Relaxed structures from a DFT study of the aqueous cleavage of the Si-Si bond of SiH2(OH)-SiH2BH3⁻ (a cluster model of boron-doped silicon) by HF2⁻; 3 further explicit waters

They can include metastable forms and fragments. Learned potentials proposed many of the starting structures.

The reactants' complex (1 B, 2 F, 15 H, 4 O and 2 Si atoms, charge -2, singlet), relaxed in B3LYP-D4 in a continuum of water:
24
pbc="F F F"
B -0.73 1.009 2.609
Si -1.909 1.707 1.121
Si -1.38 1.171 -1.11
O -1.193 -0.475 -1.374
F 2.429 -1.756 0.046
F 2.688 -2.141 -2.209
O 2.219 0.901 0.512
O -0.158 -1.851 0.674
O 0.365 -1.361 -3.506
H -0.787 -0.225 2.671
H -1.144 1.476 3.675
H 0.436 1.377 2.435
H -1.982 3.21 1.045
H -3.358 1.313 1.232
H -0.137 1.872 -1.56
H -2.434 1.587 -2.083
H -0.819 -1.005 -0.614
H 2.574 -1.967 -1.163
H 2.303 -0.066 0.357
H 1.496 0.986 1.162
H -0.283 -1.238 1.426
H 0.813 -1.844 0.49
H 1.196 -1.636 -3.068
H -0.204 -1.043 -2.769

The products' complex (1 B, 2 F, 15 H, 4 O and 2 Si atoms, charge -2, singlet), relaxed in B3LYP-D4 in a continuum of water:
24
pbc="F F F"
B -1.195 -2.135 0.31
Si -2.616 -1.644 -1.029
Si 0.253 2.544 -0.667
O -0.316 1.514 0.549
F 0.27 3.855 0.465
F 0.247 1.201 -1.849
O 3.151 -0.256 0.912
O 1.537 -1.097 -1.228
O 1.393 1.133 2.645
H -0.68 -1.117 0.78
H -0.329 -2.819 -0.255
H -1.702 -2.795 1.222
H -3.724 -0.771 -0.504
H -3.362 -2.809 -1.62
H 1.72 2.664 -0.866
H -0.734 3.252 -1.522
H -0.474 0.589 0.289
H 0.833 -1.626 -0.802
H 2.574 -0.549 0.171
H 2.547 0.204 1.535
H 1.079 -0.273 -1.504
H 0.713 1.305 1.947
H 0.964 0.525 3.266
H -2.148 -0.894 -2.246

An intermediate (1 B, 2 F, 15 H, 4 O and 2 Si atoms, charge -2, singlet), relaxed in B3LYP-D4 in a continuum of water:
24
pbc="F F F"
B 2.766 -0.301 -0.282
Si 1.651 1.37 0
Si -0.423 1.026 1.061
O 0.277 1.071 2.794
F -1.322 0.853 -0.627
F 1.312 -0.854 3.721
O -0.071 -0.714 -2.422
O -3.52 -0.669 -0.594
O -2.078 -2.651 -2.016
H 2.176 -1.111 -1.013
H 2.963 -0.831 0.818
H 3.845 0.004 -0.805
H 1.372 2.161 -1.252
H 2.336 2.387 0.88
H -1.371 2.138 1.352
H -0.918 -0.346 1.354
H 0.817 1.854 2.984
H 0.865 0.009 3.3
H -0.537 -0.097 -1.812
H 0.78 -0.885 -1.972
H -2.752 -0.049 -0.6
H -4.194 -0.238 -1.139
H -1.301 -2.081 -2.21
H -2.672 -2.045 -1.522
